Relaxed structures: Fm-3m Pt(100) on P4/mmm FePd(001)

1 cell of Pt(100) on 1 of FePd(001), with [01-1] along [100]; the film is strained by −3.0% and −3.0% in the plane and +4.3% along its normal. The learned potential PET-MAD placed the film on the substrate, for up to three pairs of terminations. DFT then relaxed up to 6 Å on each side of the interface, with the rest of the substrate held and the rest of the film rigid, and the same atoms of each slab alone.

The interface (Fe4Pd4Pt6), relaxed in r2SCAN+rVV10:
14
Lattice="2.6999 0 0 0 2.6999 0 0 0 38.4" pbc="T T F"
Pd 1.35 1.35 6.712
Fe 0 0 8.573
Pd 1.35 1.35 10.434
Fe 0 0 12.294
Pd 1.35 1.35 14.155
Fe 0 0 15.99
Pd 1.35 1.35 17.826
Fe 2.7 2.699 19.682
Pt 1.349 1.349 21.494
Pt 2.699 2.697 23.593
Pt 1.35 1.345 25.657
Pt 0 2.693 27.716
Pt 1.349 1.343 29.762
Pt 2.699 2.695 31.761

The strained slab of Fm-3m Pt(100) alone (Pt6), relaxed in r2SCAN+rVV10:
6
Lattice="2.6999 0 0 0 2.6999 0 0 0 24" pbc="T T F"
Pt 1.348 1.342 6.905
Pt 0 2.692 8.924
Pt 1.352 1.342 10.968
Pt 0.004 2.688 13.017
Pt 1.352 1.338 15.063
Pt 0.002 2.69 17.062
